Relaxed point defects in Co5Al3 (I4/mmm)

Each is one defect in a periodic cell, named by the atoms that it adds and removes. Nearby atoms may have rearranged, and its site needn't be the most stable one. Unless it was free, the lattice is the bulk crystal's, which may come from another functional.

One interstitial H atom (Al24Co40H, net moment 48.9 μB), relaxed in r2SCAN with the lattice free:
65
Lattice="5.6727 5.6764 0 -5.6727 0 -11.4319 -22.6906 0.0001 -22.8639" pbc="T T T"
Al -25.535 0.015 -30.028
Al -22.701 2.843 -30.02
Co -21.225 1.482 -28.594
H -19.862 3.348 -28.594
Co -21.249 4.234 -28.594
Co -18.475 4.234 -28.594
Al -22.695 0.006 -27.202
Co -19.862 2.799 -26.987
Co -21.288 1.413 -25.718
Co -18.438 4.266 -25.724
Co -22.7 0.001 -24.354
Al -17.021 2.842 -24.293
Al -14.189 5.671 -24.291
Al -19.862 2.843 -24.246
Co -18.392 1.369 -22.879
Co -15.66 4.312 -22.878
Al -19.862 0.007 -21.461
Al -17.031 2.842 -21.463
Al -14.189 2.843 -21.51
Co -17.027 0.001 -21.402
Co -18.442 1.424 -20.025
Co -15.615 1.413 -20.038
Co -15.614 4.266 -20.032
Co -12.765 4.266 -20.032
Co -14.189 2.799 -18.769
Al -17.022 0.006 -18.554
Al -11.351 2.843 -18.588
Al -8.517 5.673 -18.584
Co -12.827 1.482 -17.162
Co -9.887 4.205 -17.162
Al -11.357 0.006 -15.77
Al -11.351 2.843 -15.736
Co -8.517 2.841 -15.68
Al -8.517 5.673 -15.74
Co -12.764 1.413 -14.286
Co -9.937 1.424 -14.299
Co -7.097 1.424 -14.299
Co -9.934 4.26 -14.301
Co -7.1 4.26 -14.301
Co -4.268 4.266 -14.292
Co -11.352 0.001 -12.922
Al -8.517 0.007 -12.864
Al -5.686 2.842 -12.861
Al -8.517 2.84 -12.836
Co -9.987 1.369 -11.445
Co -7.046 1.369 -11.445
Co -7.046 4.312 -11.446
Co -4.315 4.312 -11.447
Al -2.844 2.84 -10.057
Co -5.679 0.001 -9.97
Al -5.675 2.842 -10.031
Al -2.844 5.671 -10.033
Co -7.091 1.413 -8.606
Co -4.264 1.424 -8.593
Co -4.261 4.26 -8.591
Co -1.427 4.26 -8.591
Co -2.844 2.841 -7.213
Al -5.684 0.006 -7.122
Co -4.213 1.468 -5.73
Co -1.475 1.468 -5.73
Co -1.474 4.205 -5.73
Al -2.844 0.014 -4.297
Al -0.01 2.843 -4.305
Co 1.358 1.369 -0.015
Co 4.299 4.312 -0.015
